Relaxed point defects in Ba3SiO (Pnma)

Each is one defect in a periodic cell, named by the atoms that it adds and removes. Nearby atoms may have rearranged, and its site needn't be the most stable one. Unless it was free, the lattice is the bulk crystal's, which may come from another functional.

One interstitial H atom (Ba36HO12Si12, charge +1), loosely relaxed in r2SCAN:
61
Lattice="7.6318 0 -7.5391 0 -10.7478 0 -7.6318 0 -15.0783" pbc="T T T"
H -0.091 -2.675 -21.082
Ba -2.174 -4.977 -20.422
Ba -2.218 -0.4 -20.417
Ba -0.119 -8.075 -19.412
O 0.009 -5.36 -18.851
O 0.013 -0.027 -18.855
Si -3.513 -8.047 -18.782
Ba 0.157 -2.679 -18.18
Ba -5.389 -10.299 -17.262
Ba 2.238 -10.313 -17.24
Ba -5.45 -5.828 -17.228
Ba 2.179 -5.821 -17.216
Ba -1.616 -5.817 -16.665
Ba -1.579 -10.326 -16.643
Ba -3.649 -2.692 -15.654
Si -7.343 -8.062 -15.14
Si 0.283 -8.066 -15.149
O -3.8 -5.374 -15.069
O -3.804 -0.001 -15.067
Si -0.257 -2.692 -14.963
Ba -3.897 -8.061 -14.503
Ba 3.696 -8.062 -14.473
Ba 1.662 -4.943 -13.458
Ba -5.98 -0.392 -13.468
Ba 1.616 -0.431 -13.492
Ba -5.935 -4.987 -13.432
Ba -2.14 -4.925 -12.9
Ba -2.188 -0.443 -12.881
Ba -0.141 -8.073 -11.888
Si -4.114 -2.698 -11.399
Si 3.563 -2.701 -11.356
O 0.016 -5.378 -11.297
O 0.018 -0.002 -11.297
Si -3.552 -8.051 -11.244
Si 4.129 -8.049 -11.212
Ba 0.164 -2.68 -10.707
Ba 2.237 -10.303 -9.735
Ba 2.177 -5.83 -9.706
Ba 5.989 -5.817 -9.154
Ba -1.58 -10.317 -9.106
Ba 6.034 -10.305 -9.13
Ba -1.627 -5.821 -9.141
Ba -3.65 -2.693 -8.127
Ba 3.862 -2.691 -8.101
Si 0.284 -8.062 -7.606
Si 7.44 -2.701 -7.597
O -3.796 -5.375 -7.532
O 3.839 -5.375 -7.527
O -3.796 -0.006 -7.53
O 3.841 -0.008 -7.534
Si -0.225 -2.685 -7.427
Ba 3.7 -8.062 -6.977
Ba 1.609 -0.381 -5.963
Ba 1.65 -4.979 -5.931
Ba -2.156 -4.933 -5.364
Ba -2.209 -0.435 -5.345
Ba -0.133 -8.07 -4.339
Si 3.566 -2.691 -3.859
O 0.019 -5.362 -3.755
O 0.023 -0.008 -3.752
Ba 0.194 -2.675 -3.257

One interstitial H atom (Ba36HO12Si12, charge -1), loosely relaxed in r2SCAN:
61
Lattice="7.6318 0 -7.5391 0 -10.7478 0 -7.6318 0 -15.0783" pbc="T T T"
Ba -2.15 -4.893 -20.448
Ba -2.195 -0.478 -20.387
Ba -0.218 -8.082 -19.417
Si -3.55 -8.029 -18.775
O -0.004 -5.408 -18.842
O -0.006 -0.013 -18.79
Ba 0.259 -2.755 -18.013
Ba -5.416 -10.297 -17.257
Ba 2.227 -10.271 -17.259
Ba 2.27 -5.974 -17.342
Ba -1.605 -5.784 -16.67
Ba -1.596 -10.352 -16.6
H 1.616 -3.942 -16.202
Ba -3.737 -2.653 -15.6
Si 0.302 -8.041 -15.187
O -3.892 -10.686 -15.081
Si -7.396 -8.051 -15.145
O -3.835 -5.362 -15.086
Si -0.537 -2.454 -14.754
Ba 3.731 -8.053 -14.459
Ba -3.995 -8.03 -14.512
Ba 1.58 -4.839 -13.752
Ba -6.012 -4.905 -13.459
Ba 1.599 -0.365 -13.487
Ba -6.052 -0.438 -13.446
Ba -2.175 -4.882 -12.92
Ba -2.262 -0.32 -12.857
Ba -0.1 -8.017 -11.918
Si -4.098 -2.663 -11.463
O 0.024 -5.35 -11.381
Si 3.542 -2.698 -11.401
O 0.037 -10.701 -11.288
Si -3.446 -8.132 -11.284
Si 4.126 -8.064 -11.205
Ba 0.136 -2.659 -10.827
Ba 2.201 -5.749 -9.809
Ba 2.22 -10.304 -9.721
Ba -1.578 -5.793 -9.152
Ba 5.994 -5.795 -9.158
Ba -1.581 -10.338 -9.127
Ba 6.03 -10.341 -9.12
Ba -3.783 -2.726 -8.227
Ba 3.931 -2.681 -8.126
Si 0.285 -8.066 -7.612
O -3.696 -5.456 -7.562
O 3.827 -5.359 -7.556
O -3.814 -0.002 -7.559
Si -0.237 -2.691 -7.503
Si 7.355 -2.676 -7.48
O 3.832 -0.006 -7.519
Ba 3.701 -8.053 -6.983
Ba 1.648 -4.963 -5.958
Ba 1.611 -0.423 -5.956
Ba -2.167 -4.909 -5.404
Ba -2.218 -0.467 -5.4
Ba -0.139 -8.07 -4.339
O 0.005 -5.369 -3.782
Si 3.523 -2.703 -3.838
O -0.005 -0.007 -3.783
Ba 0.146 -2.678 -3.207
Ba 2.183 -5.774 -2.178

One interstitial H atom (Ba36HO12Si12, atomic moments summing to 0.3 μB), loosely relaxed in r2SCAN:
61
Lattice="7.6318 0 -7.5391 0 -10.7478 0 -7.6318 0 -15.0783" pbc="T T T"
H 0.126 -2.719 -21.127
Ba -2.157 -4.95 -20.438
Ba -2.226 -0.397 -20.406
Ba -0.108 -8.069 -19.416
Si -3.523 -8.043 -18.78
O 0.009 -5.362 -18.842
O 0.007 -0.021 -18.842
Ba 0.136 -2.675 -18.185
Ba -5.395 -10.31 -17.264
Ba 2.24 -10.316 -17.244
Ba -5.449 -5.822 -17.221
Ba 2.181 -5.81 -17.216
Ba -1.622 -5.817 -16.672
Ba -1.584 -10.319 -16.642
Ba -3.653 -2.689 -15.648
Si 0.288 -8.07 -15.157
Si -7.348 -8.076 -15.144
O -3.804 -5.371 -15.066
O -3.812 -0.004 -15.064
Si -0.261 -2.693 -14.96
Ba -3.93 -8.062 -14.51
Ba 3.699 -8.063 -14.501
Ba -6.021 -0.423 -13.477
Ba 1.609 -0.425 -13.493
Ba -5.964 -4.943 -13.441
Ba 1.664 -4.937 -13.447
Ba -2.146 -4.931 -12.906
Ba -2.2 -0.434 -12.885
Ba -0.125 -8.071 -11.888
Si -4.094 -2.7 -11.388
Si 3.555 -2.702 -11.394
O 0.018 -10.745 -11.298
O 0.015 -5.382 -11.297
Si -3.545 -8.047 -11.243
Si 4.108 -8.041 -11.223
Ba 0.145 -2.679 -10.722
Ba 2.241 -10.308 -9.728
Ba 2.183 -5.809 -9.696
Ba 6.05 -10.362 -9.099
Ba -1.577 -10.324 -9.108
Ba -1.619 -5.812 -9.139
Ba 6.011 -5.789 -9.134
Ba -3.656 -2.693 -8.101
Ba 3.903 -2.686 -8.102
Si 0.285 -8.065 -7.604
Si 7.315 -2.669 -7.567
O -3.797 -5.376 -7.531
O 3.839 -5.375 -7.525
O -3.795 -0.004 -7.533
O 3.825 -0.004 -7.528
Si -0.236 -2.69 -7.441
Ba 3.712 -8.064 -6.986
Ba 1.604 -0.401 -5.958
Ba 1.664 -4.972 -5.914
Ba -2.147 -4.937 -5.373
Ba -2.212 -0.43 -5.34
Ba -0.134 -8.074 -4.33
O 0.023 -5.379 -3.756
Si 3.585 -2.703 -3.84
O 0.023 -0.006 -3.758
Ba 0.163 -2.689 -3.258
